Relaxed point defects in CdZn2S3 (Cc)

Each is one defect in a periodic cell, named by the atoms that it adds and removes. Nearby atoms may have rearranged, and its site needn't be the most stable one. Unless it was free, the lattice is the bulk crystal's, which may come from another functional.

Al in place of one Cd atom (AlCd7S24Zn16, charge +1), relaxed in HSE06:
48
Lattice="-5.607 5.9019 6.3856 -5.607 -5.9019 6.3856 7.9663 5.9019 6.3942" pbc="T T T"
S 0.04 1.108 2.287
Cd -1.095 -1.043 3.15
S -1.044 3.1 5.513
S -4.525 -3.005 5.612
S -4.581 0.968 5.573
S -1.075 -1.127 5.665
S 2.396 4.806 5.704
S -4.55 4.996 5.751
Al -5.611 -4.877 6.396
Cd -2.181 1.024 6.408
Zn 1.176 2.92 6.363
Zn 4.605 4.896 6.45
Zn -2.221 4.959 6.371
S -2.127 -3.091 8.729
S -5.675 -0.964 8.729
S -5.482 2.812 8.74
S 1.269 2.812 8.727
S -2.312 4.929 8.707
S 4.464 4.924 8.796
S -2.096 1.107 8.933
S 1.242 7.01 8.888
Zn -6.729 -2.874 9.544
Zn -6.705 0.983 9.549
Cd 0.078 4.879 9.544
Zn -3.318 6.873 9.523
Cd -3.289 -1.02 9.573
Zn 0.13 0.976 9.598
Zn -3.284 2.995 9.597
Zn 3.448 2.955 9.572
Zn 3.447 6.879 9.617
S -6.793 0.964 11.898
S -3.187 3.083 11.949
S -3.479 6.863 11.865
S 0.163 8.989 11.938
S 0.187 0.968 12.031
S 0.132 4.802 12.067
Cd -1.084 6.925 12.711
Cd -4.406 1.025 12.756
Zn -7.82 2.863 12.771
Zn -1 2.927 12.823
Zn -4.442 4.901 12.76
Zn 2.334 4.921 12.789
Zn 2.337 8.812 12.797
S -4.526 4.929 15.114
S -0.968 2.826 15.175
S -0.961 7.008 15.24
Zn -5.533 2.995 15.964
Cd -2.154 4.916 15.952

Al in place of one Cd atom (AlCd7S24Zn16, atomic moments summing to 0.5 μB), loosely relaxed in HSE06:
48
Lattice="-5.607 5.9019 6.3856 -5.607 -5.9019 6.3856 7.9663 5.9019 6.3942" pbc="T T T"
S 0.045 1.119 2.273
Cd -1.093 -1.034 3.151
S -1.043 3.105 5.515
S -4.529 -3.015 5.618
S -4.589 0.969 5.565
S -1.073 -1.135 5.671
S 2.4 4.799 5.703
S -4.551 5.002 5.762
Al -5.61 -4.879 6.392
Cd -2.184 1.021 6.403
Zn 1.172 2.921 6.366
Zn 4.61 4.908 6.445
Zn -2.222 4.957 6.369
S -2.125 -3.098 8.732
S -5.683 -0.97 8.726
S -5.483 2.81 8.737
S 1.27 2.807 8.728
S -2.317 4.929 8.706
S 4.459 4.92 8.791
S -2.092 1.113 8.933
S 1.247 7.017 8.887
Zn -6.73 -2.88 9.548
Cd 0.078 4.88 9.544
Zn -3.324 6.872 9.524
Cd -3.29 -1.018 9.569
Zn -6.701 0.981 9.552
Zn 0.13 0.975 9.605
Zn -3.288 2.995 9.597
Zn 3.444 2.957 9.582
Zn 3.451 6.879 9.612
S -6.8 0.966 11.899
S -3.186 3.085 11.947
S -3.483 6.865 11.866
S 0.165 8.997 11.94
S 0.198 0.972 12.032
S 0.141 4.791 12.07
Cd -4.405 1.022 12.75
Cd -1.081 6.922 12.713
Zn -7.829 2.863 12.775
Zn -1.002 2.919 12.821
Zn -4.441 4.901 12.755
Zn 2.344 4.918 12.786
Zn 2.339 8.815 12.795
S -4.532 4.929 15.11
S -0.966 2.825 15.17
S -0.955 7.017 15.246
Zn -5.535 2.996 15.967
Cd -2.153 4.918 15.962

Al in place of one Cd atom (AlCd7S24Zn16, charge -1), loosely relaxed in HSE06:
48
Lattice="-5.607 5.9019 6.3856 -5.607 -5.9019 6.3856 7.9663 5.9019 6.3942" pbc="T T T"
S 0.028 1.113 2.072
Cd -1.062 -0.987 3.012
S -0.973 3.017 5.461
S -4.448 -2.906 5.634
S -1.094 -1.133 5.552
S -4.582 0.918 5.555
S 2.381 4.774 5.68
S -4.373 4.721 6.06
Zn -5.607 -1.004 6.425
Cd -2.187 1 6.393
Zn 1.202 2.867 6.351
Zn -2.118 4.819 6.432
Zn 4.583 4.927 6.45
Zn -5.6 2.817 6.456
S -2.127 -3.124 8.722
S 1.301 2.79 8.709
S -5.652 -1.003 8.761
S -5.491 2.753 8.816
S -2.22 4.914 8.784
S 4.454 4.967 8.792
S -2.073 1.12 8.92
S 1.268 6.997 8.897
Zn -6.79 -2.953 9.443
Zn -3.407 6.848 9.421
Cd -3.255 -1.022 9.544
Zn -6.703 0.919 9.601
Zn -3.278 2.991 9.595
Zn 3.502 2.964 9.621
Cd 0.162 4.847 9.6
Zn 3.513 6.999 9.582
Zn 0.193 0.941 9.684
S -3.441 6.843 11.804
S -6.79 0.906 11.949
S 0.182 9.018 11.931
S -3.207 3.069 11.95
S -0.014 1.028 12.095
S 0.141 4.75 12.109
Al 2.369 0.902 12.334
Zn -4.477 4.895 12.666
Cd -1.041 6.911 12.659
Cd -4.395 1.005 12.767
Zn -7.802 2.871 12.755
Zn -1.077 2.94 13.006
S -4.646 4.878 14.972
S -0.873 7.079 15.156
S -1.078 3.055 15.313
Zn -5.519 2.982 15.949
Cd -2.65 5.702 16.374

Sb in place of one Zn atom (Cd8S24SbZn15, charge +3), relaxed in r2SCAN:
48
Lattice="-5.607 5.9019 6.3856 -5.607 -5.9019 6.3856 7.9663 5.9019 6.3942" pbc="T T T"
S 0.09 1.107 2.499
Cd -1.083 -1.022 3.181
Zn -1.16 2.859 3.24
S -4.401 -2.867 5.549
S -1.004 3.136 5.532
S -4.579 1.011 5.55
S -1.038 -1.128 5.691
S -4.409 4.729 5.676
S 2.321 4.795 5.728
Sb -5.613 -0.98 6.391
Cd -2.03 1.038 6.422
Zn 1.182 2.89 6.384
Zn -2.222 4.917 6.422
Zn 4.535 4.93 6.39
Zn -5.695 3.012 6.491
S 1.243 2.784 8.741
S -2.335 4.945 8.746
S 4.492 4.93 8.741
S -2.106 -3.125 8.785
S -5.69 -0.969 8.786
S -5.49 2.802 8.776
S -2.154 1.149 8.903
S 1.238 7.038 8.9
Zn 3.427 3.015 9.422
Cd 0.072 4.889 9.383
Zn 3.445 6.854 9.433
Cd -3.13 -1.019 9.631
Zn 0.059 0.96 9.586
Zn -6.787 1.126 9.641
Zn -3.297 3.027 9.622
Zn -3.315 6.872 9.61
S -6.825 0.947 11.942
S -0.039 0.95 11.924
S -3.444 6.856 11.934
S -3.198 3.136 11.959
S 0.162 9.023 11.952
S 0.087 4.798 12.07
Cd -4.41 1.063 12.744
Cd 2.296 0.855 12.802
Zn -1.092 2.765 12.842
Zn -4.43 4.929 12.801
Cd -1.126 7.07 12.808
Zn -7.652 2.889 12.878
S -4.563 4.94 15.124
S -0.949 2.81 15.159
S -0.999 7.003 15.318
Cd -2.204 4.865 15.941
Zn -5.517 3.017 15.989

Sb in place of one Zn atom (Cd8S24SbZn15, charge +1), relaxed in r2SCAN:
48
Lattice="-5.607 5.9019 6.3856 -5.607 -5.9019 6.3856 7.9663 5.9019 6.3942" pbc="T T T"
S 0.056 1.128 2.52
Cd -1.09 -1.029 3.185
Zn -1.153 2.931 3.313
S -4.297 -2.982 5.435
S -4.47 1.171 5.4
S -1.024 3.1 5.633
S -1.046 -1.131 5.71
S -4.439 4.814 5.684
S 2.375 4.767 5.78
Sb -5.58 -0.962 6.446
Cd -2.133 1.008 6.431
Zn 1.177 2.89 6.407
Zn -5.614 2.972 6.407
Zn -2.245 4.928 6.411
Zn 4.592 4.919 6.409
S -5.518 2.792 8.74
S -2.369 4.938 8.741
S 4.483 4.934 8.744
S -2.122 -3.098 8.782
S 1.277 2.787 8.754
S -2.159 1.108 8.932
S 1.25 7.022 8.89
S -5.734 -0.964 9.117
Cd 0.056 4.878 9.413
Zn 3.489 2.964 9.465
Zn 3.485 6.914 9.451
Zn 0.068 0.968 9.589
Zn -3.333 3 9.595
Zn -3.337 6.882 9.598
Cd -3.249 -1.031 9.664
Zn -6.755 1.057 9.682
S -0.043 0.959 11.926
S -3.26 3.095 11.938
S -3.468 6.858 11.93
S 0.185 9.012 11.937
S -6.821 0.96 11.994
S -0.029 4.788 11.974
Cd -4.413 1.008 12.744
Cd -1.088 6.996 12.722
Cd 2.317 0.982 12.793
Zn -1.094 2.847 12.759
Zn -7.748 2.884 12.843
Zn -4.44 4.917 12.795
S -0.914 2.842 15.086
S -4.546 4.937 15.13
S -0.94 6.982 15.229
Cd -2.151 4.877 15.942
Zn -5.522 3.002 15.973

Sb in place of one Zn atom (Cd8S24SbZn15, charge -1), loosely relaxed in r2SCAN:
48
Lattice="-5.607 5.9019 6.3856 -5.607 -5.9019 6.3856 7.9663 5.9019 6.3942" pbc="T T T"
S 0.03 1.193 2.535
Cd -1.079 -0.994 3.227
Sb -1.684 2.684 3.844
S -4.751 0.944 5.48
S -4.344 -2.799 5.599
S -0.987 -1.189 5.742
S -4.384 4.769 5.695
S 2.459 4.829 5.674
Cd -2.227 1.005 6.08
S -0.778 3.274 6.321
Cd -5.562 -4.862 6.358
Zn -5.609 -0.979 6.413
Zn 4.632 4.941 6.409
Zn -2.189 5.049 6.509
Zn 1.446 2.977 6.589
S -5.57 -0.929 8.669
S -5.553 2.828 8.712
S -2.126 -3.083 8.783
S -2.113 1.157 8.76
S 4.493 4.912 8.753
S -2.46 5.036 8.842
S 1.428 2.78 8.917
S 1.063 6.91 8.861
Cd -3.256 -0.929 9.505
Zn -6.637 0.897 9.506
Zn 0.064 0.975 9.517
Zn -3.351 2.977 9.487
Cd -0.043 4.748 9.537
Zn 3.264 6.75 9.549
Zn 3.61 2.961 9.671
Zn -3.369 6.984 9.704
S -3.278 3.068 11.832
S 0.027 0.937 11.882
S -6.824 0.977 11.874
S 0.172 9.002 11.933
S -3.406 6.883 12.024
S 0.132 4.717 12.074
Zn -1.095 2.839 12.62
Cd -4.438 0.996 12.725
Cd -0.961 6.881 12.737
Zn -7.779 2.867 12.829
Zn -4.392 4.888 12.794
Zn 2.355 8.793 12.774
S -1.379 2.663 14.891
S -4.535 4.912 15.13
S -0.914 6.968 15.268
Cd -2.11 4.853 15.927
Zn -5.541 2.98 15.969

Sb in place of one Zn atom (Cd8S24SbZn15, charge -3), loosely relaxed in r2SCAN:
48
Lattice="-5.607 5.9019 6.3856 -5.607 -5.9019 6.3856 7.9663 5.9019 6.3942" pbc="T T T"
S -0.03 1.278 2.517
Cd -0.976 -0.918 3.111
Sb -1.41 3.33 4.711
S -4.716 0.972 5.392
S 2.666 4.746 5.485
S -4.305 -2.727 5.583
S -1.048 -1.046 5.661
S -4.853 4.963 5.671
Cd -2.21 1.224 6.138
Zn -2.616 4.982 6.311
Zn 4.752 4.94 6.355
Zn 1.734 2.863 6.616
S -0.211 3.9 6.817
S -5.599 -0.907 8.542
S -2.101 -3.111 8.72
S -2.055 1.215 8.742
S -5.549 2.808 8.678
S 4.548 4.913 8.702
S -2.583 5.025 8.743
S 1.168 6.889 8.826
S 1.617 2.661 9
Cd -3.252 -0.932 9.338
Cd -0.067 4.673 9.352
Zn -6.633 0.89 9.494
Zn 0.132 0.954 9.526
Zn -3.362 2.991 9.543
Zn 3.408 6.875 9.452
Zn -3.493 6.969 9.555
Zn 3.767 2.936 9.688
S -6.955 1.032 11.829
S -0.063 1.017 11.863
S -3.399 2.912 11.891
S 0.086 4.653 11.932
S -3.401 6.797 11.935
S 0.153 8.91 11.882
Cd -4.614 0.575 12.7
Zn -1.22 2.857 12.734
Zn -4.455 4.826 12.729
Zn 2.314 4.98 12.673
Cd -0.97 6.791 12.672
Zn 2.338 8.782 12.725
Zn -7.721 2.966 12.772
Cd 2.249 1.288 12.853
S -1.046 2.764 15.017
S -4.544 4.873 15.077
S -0.884 6.911 15.198
Zn -5.518 2.92 15.907
Cd -2.109 4.805 15.958

Sb in place of one Zn atom (Cd8S24SbZn15, charge -2, atomic moments summing to 0.5 μB), loosely relaxed in r2SCAN:
48
Lattice="-5.607 5.9019 6.3856 -5.607 -5.9019 6.3856 7.9663 5.9019 6.3942" pbc="T T T"
S -0.021 1.235 2.503
Cd -1.011 -0.947 3.149
Sb -1.58 3.098 4.385
S -4.757 0.919 5.446
S -4.333 -2.814 5.592
S 2.492 4.785 5.613
S -1.013 -1.154 5.69
S -4.542 4.82 5.715
Cd -2.222 1.064 6.101
Cd -5.639 -4.814 6.422
Zn 4.655 4.918 6.387
Zn -2.329 5.077 6.453
Zn 1.539 2.919 6.601
S -0.632 3.508 6.763
S -5.637 -0.965 8.6
S -5.553 2.799 8.702
S 4.519 4.897 8.735
S -2.12 -3.111 8.764
S -2.125 1.132 8.751
S 1.134 6.896 8.836
S -2.534 5.055 8.852
S 1.521 2.709 8.954
Cd -3.308 -0.972 9.436
Cd -0.054 4.702 9.367
Zn -6.647 0.873 9.486
Zn 0.074 0.959 9.513
Zn -3.351 2.976 9.497
Zn 3.364 6.818 9.509
Zn -3.491 6.982 9.642
Zn 3.686 2.933 9.683
S -0.025 0.943 11.864
S -6.855 0.994 11.852
S -3.309 3.016 11.855
S 0.153 8.95 11.91
S 0.104 4.679 11.956
S -3.422 6.849 11.993
Cd -4.473 0.899 12.701
Zn -1.125 2.842 12.682
Zn 2.313 4.899 12.726
Cd -0.973 6.816 12.696
Zn -7.768 2.9 12.811
Zn -4.426 4.861 12.775
Zn 2.34 8.762 12.756
S -1.135 2.697 14.968
S -4.532 4.885 15.116
S -0.909 6.922 15.23
Zn -5.532 2.938 15.94
Cd -2.092 4.792 15.949

Sb in place of one Zn atom (Cd8S24SbZn15, charge +2, atomic moments summing to 0.7 μB), loosely relaxed in r2SCAN:
48
Lattice="-5.607 5.9019 6.3856 -5.607 -5.9019 6.3856 7.9663 5.9019 6.3942" pbc="T T T"
S 0.109 1.094 2.47
Cd -1.153 -1.09 3.2
S -4.597 0.987 5.527
S -4.367 -2.795 5.558
S -1.018 -1.112 5.698
S -4.413 4.772 5.69
S 2.362 4.801 5.724
S -0.958 3.095 5.773
Cd -2.247 0.938 6.427
Zn 4.582 4.92 6.399
Zn -2.247 5.016 6.447
Zn 1.345 2.891 6.492
S -2.099 -3.085 8.739
S -5.601 -0.848 8.69
S -5.504 2.813 8.725
S 4.464 4.951 8.738
S 1.298 2.812 8.802
S -2.336 4.957 8.76
S -2.134 1.165 8.909
S 1.212 7.018 8.893
Sb -6.767 -2.845 9.627
Cd -3.155 -0.999 9.617
Zn 0.078 0.987 9.588
Zn -6.751 1.075 9.62
Zn -3.334 3.024 9.594
Zn 3.491 3.013 9.602
Cd 0.069 4.879 9.562
Zn 3.378 6.802 9.602
Zn -3.209 6.914 9.644
S -6.803 0.966 11.932
S -0.032 0.955 11.93
S -3.25 3.114 11.922
S -3.411 6.864 11.944
S 0.175 9.02 11.94
S 0.148 4.793 12.095
Cd 2.375 1.028 12.622
Zn -1.054 2.902 12.622
Zn 2.369 4.928 12.656
Cd -0.999 6.945 12.745
Cd -4.407 1.041 12.762
Zn -7.786 2.903 12.784
Zn -4.416 4.931 12.791
Zn 2.342 8.808 12.772
S -1.14 2.802 15.025
S -4.567 4.95 15.118
S -0.958 7.03 15.274
Zn -5.516 3.011 15.987
Cd -2.212 4.971 15.962

Sb in place of one Zn atom (Cd8S24SbZn15, atomic moments summing to 0.5 μB), relaxed in r2SCAN:
48
Lattice="-5.607 5.9019 6.3856 -5.607 -5.9019 6.3856 7.9663 5.9019 6.3942" pbc="T T T"
S 0.137 1.055 2.44
Cd -1.101 -1.056 3.197
Sb -1.564 2.587 3.591
S -4.614 0.963 5.505
S -4.349 -2.782 5.59
S -1.025 -1.1 5.714
S -4.37 4.755 5.663
S 2.408 4.802 5.722
S -0.851 3.182 6.11
Zn -5.59 -0.965 6.41
Cd -2.22 1.024 6.392
Zn 4.607 4.928 6.403
Zn -2.2 5.024 6.494
Zn 1.387 2.927 6.587
S -5.67 -0.971 8.711
S -5.54 2.792 8.704
S 4.477 4.931 8.746
S -2.114 -3.076 8.762
S -2.391 4.978 8.812
S -2.151 1.117 8.929
S 1.372 2.774 8.899
S 1.117 6.943 8.889
Zn -3.372 2.994 9.533
Cd -3.331 -1.012 9.575
Zn -6.677 0.922 9.552
Zn 0.065 0.961 9.584
Cd 0.013 4.792 9.559
Zn 3.322 6.792 9.558
Zn 3.56 2.991 9.658
Zn -3.273 6.94 9.671
S -6.806 0.98 11.912
S 0.002 0.95 11.924
S -3.299 3.105 11.858
S 0.185 9.007 11.939
S -3.401 6.883 11.99
S 0.155 4.764 12.085
Zn -1.097 2.891 12.584
Cd 2.419 1.022 12.657
Cd -4.412 1.02 12.754
Zn -7.772 2.904 12.801
Zn -4.422 4.927 12.785
Cd -0.975 6.909 12.755
Zn 2.37 8.794 12.763
S -1.375 2.748 14.868
S -4.574 4.928 15.12
S -0.935 7.001 15.282
Cd -2.173 4.909 15.914
Zn -5.537 2.987 15.979

Sb in place of one Zn atom (Cd8S24SbZn15, charge +3), relaxed in HSE06:
48
Lattice="-5.607 5.9019 6.3856 -5.607 -5.9019 6.3856 7.9663 5.9019 6.3942" pbc="T T T"
S 0.089 1.097 2.494
Cd -1.078 -1.021 3.185
Zn -1.161 2.857 3.235
S -1.013 3.127 5.528
S -4.416 -2.849 5.557
S -4.586 0.985 5.562
S -1.041 -1.116 5.686
S -4.419 4.742 5.673
S 2.319 4.808 5.722
Cd -2.033 1.036 6.427
Zn 1.181 2.894 6.373
Zn -2.227 4.918 6.42
Zn 4.54 4.929 6.39
S 1.236 2.798 8.735
S -2.321 4.941 8.749
S 4.505 4.926 8.744
S -2.112 -3.117 8.79
S -5.68 -0.967 8.762
S -5.492 2.811 8.775
S -2.161 1.136 8.898
S 1.236 7.032 8.894
Zn 3.422 3.014 9.417
Cd 0.077 4.894 9.386
Zn 3.446 6.847 9.431
Cd -3.136 -1.021 9.634
Zn 0.056 0.969 9.584
Zn -6.79 1.134 9.64
Zn -3.294 3.02 9.622
Zn -3.312 6.866 9.613
S -6.818 0.95 11.943
S -0.026 0.95 11.925
S -3.43 6.854 11.94
S -3.201 3.125 11.961
S 0.155 9.01 11.953
S 0.106 4.806 12.073
Cd -4.413 1.063 12.747
Cd 2.296 0.864 12.806
Zn -1.091 2.763 12.844
Zn -4.429 4.924 12.803
Sb 2.351 4.917 12.787
Cd -1.12 7.064 12.815
Zn -7.646 2.895 12.882
Zn 2.268 8.913 12.882
S -4.555 4.943 15.129
S -0.957 2.816 15.165
S -1.003 6.995 15.315
Cd -2.204 4.866 15.945
Zn -5.52 3.018 15.989

Sb in place of one Zn atom (Cd8S24SbZn15, charge +2, atomic moments summing to 0.7 μB), relaxed in HSE06:
48
Lattice="-5.607 5.9019 6.3856 -5.607 -5.9019 6.3856 7.9663 5.9019 6.3942" pbc="T T T"
S 0.064 1.109 2.509
Cd -1.088 -1.023 3.192
Zn -1.163 2.898 3.274
S -4.361 -2.938 5.484
S -4.532 1.09 5.473
S -1.023 3.107 5.582
S -1.053 -1.121 5.698
S -4.429 4.777 5.68
S 2.337 4.791 5.751
Sb -5.566 -0.976 6.437
Cd -2.1 1.023 6.426
Zn 1.176 2.888 6.393
Zn -5.663 2.989 6.449
Zn -2.233 4.922 6.423
Zn 4.561 4.923 6.402
S 1.243 2.793 8.748
S 4.496 4.932 8.747
S -2.131 -3.103 8.786
S -5.513 2.807 8.763
S -2.333 4.941 8.756
S -2.173 1.115 8.912
S 1.229 7.027 8.89
S -5.721 -0.965 8.962
Zn 3.445 2.993 9.443
Cd 0.07 4.886 9.42
Zn 3.453 6.878 9.446
Zn 0.052 0.965 9.589
Zn -3.317 3.009 9.609
Zn -3.33 6.875 9.608
Cd -3.212 -1.028 9.654
Zn -6.776 1.089 9.656
S -0.033 0.955 11.931
S -3.437 6.853 11.941
S 0.16 9.005 11.946
S -6.815 0.955 11.968
S -3.224 3.112 11.953
S 0.08 4.799 12.042
Cd 2.306 0.918 12.805
Cd -4.413 1.042 12.751
Zn -1.082 2.814 12.809
Zn -4.439 4.92 12.801
Cd -1.096 7.017 12.774
Zn -7.716 2.887 12.856
S -0.948 2.831 15.138
S -4.546 4.941 15.132
S -0.983 6.989 15.275
Cd -2.182 4.875 15.95
Zn -5.532 3.015 15.981

Sb in place of one Zn atom (Cd8S24SbZn15, charge +1), relaxed in HSE06:
48
Lattice="-5.607 5.9019 6.3856 -5.607 -5.9019 6.3856 7.9663 5.9019 6.3942" pbc="T T T"
S 0.048 1.122 2.514
Cd -1.079 -1.029 3.186
Zn -1.155 2.932 3.316
S -4.323 -2.96 5.432
S -4.479 1.153 5.395
S -1.033 3.085 5.637
S -1.053 -1.125 5.7
S -4.442 4.812 5.678
S 2.368 4.775 5.778
Cd -2.145 1.004 6.43
Zn 1.174 2.887 6.403
Zn -5.621 2.965 6.406
Zn -2.243 4.925 6.413
Zn 4.593 4.917 6.406
Sb -5.566 -0.95 6.464
S -5.521 2.795 8.744
S -2.346 4.942 8.748
S 4.508 4.935 8.742
S -2.132 -3.092 8.788
S 1.26 2.785 8.752
S -2.17 1.1 8.925
S 1.239 7.023 8.879
S -5.722 -0.968 9.129
Cd 0.066 4.879 9.413
Zn 3.479 6.907 9.438
Zn 3.476 2.976 9.453
Zn 0.06 0.962 9.589
Zn -3.33 3.002 9.593
Zn -3.34 6.88 9.598
Cd -3.254 -1.033 9.672
Zn -6.759 1.053 9.678
S -0.03 0.961 11.93
S -3.256 3.094 11.939
S -3.445 6.857 11.934
S 0.175 8.998 11.934
S -6.818 0.966 11.996
S 0.017 4.79 11.974
Cd -4.416 1.013 12.745
Cd -1.079 6.984 12.73
Cd 2.322 0.981 12.795
Zn -7.761 2.89 12.844
Zn -1.085 2.854 12.764
Zn -4.44 4.916 12.793
S -0.923 2.846 15.095
S -4.526 4.939 15.128
S -0.955 6.985 15.233
Cd -2.148 4.879 15.944
Zn -5.526 3.011 15.969

Sb in place of one Zn atom (Cd8S24SbZn15, atomic moments summing to 0.5 μB), relaxed in HSE06:
48
Lattice="-5.607 5.9019 6.3856 -5.607 -5.9019 6.3856 7.9663 5.9019 6.3942" pbc="T T T"
S 0.039 1.12 2.538
Cd -1.084 -1.047 3.177
Zn -1.223 2.903 3.344
S -4.4 1.29 5.307
S -4.289 -2.967 5.419
S -1.022 -1.138 5.692
S -1.019 3.065 5.67
S 2.385 4.765 5.748
S -4.439 4.869 5.705
Zn 1.193 2.89 6.41
Zn -2.225 4.916 6.427
Zn 4.602 4.903 6.391
Cd -2.138 0.974 6.46
Sb -4.953 -0.842 6.668
S -5.525 2.773 8.73
S 4.499 4.937 8.732
S -2.137 -3.094 8.791
S 1.241 2.804 8.755
S -2.341 4.94 8.763
S 1.204 6.996 8.866
S -2.16 1.101 8.959
S -5.823 -1.004 9.181
Zn 3.445 6.915 9.394
Zn 3.449 2.985 9.454
Cd -3.327 -1.034 9.623
Zn 0.077 0.965 9.607
Zn -3.335 3.005 9.598
Cd 0.049 4.868 9.592
Zn -3.339 6.877 9.618
Zn -6.794 1.036 9.678
S -0.035 0.964 11.943
S -3.251 3.079 11.943
S 0.171 8.973 11.94
S -6.8 0.956 12.004
S -3.409 6.859 11.955
S 0.197 4.766 12.068
Cd -4.398 0.991 12.737
Zn -1.031 2.949 12.711
Cd -0.986 6.852 12.706
Cd 2.309 1.048 12.811
Zn -7.755 2.877 12.837
Zn -4.413 4.915 12.791
Zn 2.354 8.886 12.772
S -0.953 2.847 15.062
S -4.523 4.933 15.135
S -0.98 7.001 15.227
Zn -5.525 2.999 15.974
Cd -2.131 4.88 15.965

Sb in place of one Zn atom (Cd8S24SbZn15, charge -1), relaxed in HSE06:
48
Lattice="-5.607 5.9019 6.3856 -5.607 -5.9019 6.3856 7.9663 5.9019 6.3942" pbc="T T T"
S 0.031 1.124 2.566
Cd -1.063 -1.069 3.147
Zn -1.279 2.868 3.412
S -4.284 1.42 5.233
S -4.294 -2.785 5.529
S 2.407 4.734 5.594
S -0.983 -1.176 5.666
S -1.058 2.98 5.745
S -4.474 4.93 5.705
Cd -5.621 -4.739 6.442
Zn 1.192 2.922 6.379
Zn -2.25 4.869 6.402
Zn 4.583 4.879 6.351
Cd -2.192 0.823 6.583
Sb -4.945 -0.627 6.779
S -5.52 2.728 8.707
S 1.297 2.84 8.743
S 4.518 4.942 8.702
S -2.398 4.955 8.738
S -2.083 -3.137 8.797
S 1.202 6.958 8.826
S -2.046 1.199 9.063
S -5.849 -1.066 9.296
Cd -3.297 -0.99 9.332
Zn 3.436 6.905 9.382
Zn 3.469 3.042 9.547
Zn 0.175 1.008 9.648
Zn -3.347 3.025 9.618
Cd -0.01 4.852 9.559
Zn -3.345 6.891 9.64
Zn -6.801 0.982 9.664
S 0.182 8.941 11.939
S -6.834 0.93 12
S 0.003 0.951 11.976
S -3.33 3.029 11.956
S 0.049 4.71 12.002
S -3.416 6.861 11.971
Cd -4.421 0.885 12.692
Zn -1.109 2.908 12.672
Cd -0.983 6.819 12.722
Zn 2.379 8.883 12.734
Zn -7.741 2.868 12.847
Zn -4.403 4.912 12.802
S -0.967 2.84 15.029
S -4.508 4.935 15.148
S -1 7.039 15.257
Zn -5.485 2.973 15.976
Cd -2.105 4.872 15.964

Sb in place of one Zn atom (Cd8S24SbZn15, charge -3), loosely relaxed in HSE06:
48
Lattice="-5.607 5.9019 6.3856 -5.607 -5.9019 6.3856 7.9663 5.9019 6.3942" pbc="T T T"
S 0.161 1.113 2.518
Cd -0.974 -1.044 3.279
Zn -0.867 3.063 3.375
S 2.228 1.121 5.521
S -4.337 -2.7 5.608
S -4.643 0.897 5.583
S -4.41 4.758 5.611
S -0.957 3.117 5.713
S -1.075 -0.913 5.776
S 2.469 4.825 5.754
Cd -5.333 -4.822 6.357
Cd -2.341 1.114 6.428
Zn -2.243 4.943 6.414
Zn 1.243 2.971 6.455
Zn 4.678 4.932 6.464
S -5.558 2.829 8.567
S -2.045 -3.036 8.721
S 1.378 2.843 8.768
S 4.582 4.935 8.789
S -2.197 4.978 8.757
S 1.376 7.095 8.829
S -5.572 -0.932 8.905
S -2.063 1.182 8.959
Zn -3.318 3.07 9.514
Cd -3.221 -0.971 9.605
Zn -6.62 0.982 9.621
Zn 0.173 1.046 9.601
Zn -3.221 6.925 9.584
Zn 3.551 3.015 9.723
Cd 0.223 4.938 9.744
Zn 3.542 6.842 9.709
S -4.287 3.037 11.533
S 0.15 9.055 11.847
S 0.202 0.867 11.964
S -6.883 0.96 11.978
S -1.736 4.252 12.252
Sb 0.863 4.918 12.378
Zn 2.332 8.755 12.641
Zn -7.77 3.001 12.714
Zn -4.248 4.983 12.736
Cd -4.438 0.946 12.755
Cd -0.944 6.945 12.791
Zn -0.412 2.714 13.133
S -4.436 4.998 15.098
S -0.911 7.058 15.327
S -0.717 2.722 15.406
Cd -2.006 4.853 15.811
Zn -5.456 3.046 15.895

Sb in place of one Zn atom (Cd8S24SbZn15, charge -2, atomic moments summing to 0.5 μB), relaxed in HSE06:
48
Lattice="-5.607 5.9019 6.3856 -5.607 -5.9019 6.3856 7.9663 5.9019 6.3942" pbc="T T T"
S 0.054 1.167 2.515
Cd -1.035 -1.022 3.162
Zn -1.283 2.86 3.429
S -4.514 1.114 5.293
S -4.316 -2.779 5.404
S 2.418 4.741 5.57
S -1.029 -1.116 5.694
S -4.471 4.865 5.69
S -1.116 2.905 5.794
Zn -5.548 2.877 6.322
Zn 1.169 2.915 6.332
Zn 4.607 4.895 6.311
Cd -5.536 -4.705 6.362
Zn -2.239 4.879 6.364
Zn -2.264 -2.95 6.466
Cd -2.409 0.813 6.583
Sb -5.249 -0.803 7.365
S 4.566 4.946 8.649
S -5.515 2.761 8.725
S 1.352 2.849 8.681
S -2.394 4.96 8.711
S -2.022 -3.159 8.808
S 1.271 6.966 8.767
S -2.002 1.234 9.045
Cd -3.223 -0.989 9.299
Zn 3.503 6.893 9.415
Zn 3.541 3.024 9.507
Cd 0.025 4.866 9.455
Zn 0.216 1.046 9.612
Zn -3.332 3.031 9.61
Zn -3.333 6.901 9.613
Zn -6.849 1.074 9.718
S -5.897 -0.997 9.82
S 0.042 0.962 11.943
S 0.096 4.725 11.893
S -3.412 6.856 11.942
S 0.208 8.955 11.908
S -3.305 3.059 11.952
S -6.884 1.019 12.077
Cd -4.438 0.902 12.63
Zn -1.049 2.934 12.635
Cd -0.944 6.815 12.631
Zn -4.433 4.927 12.791
S -0.94 2.843 15.011
S -4.482 4.944 15.135
S -0.975 7.006 15.159
Zn -5.431 2.952 15.949
Cd -2.074 4.878 15.956
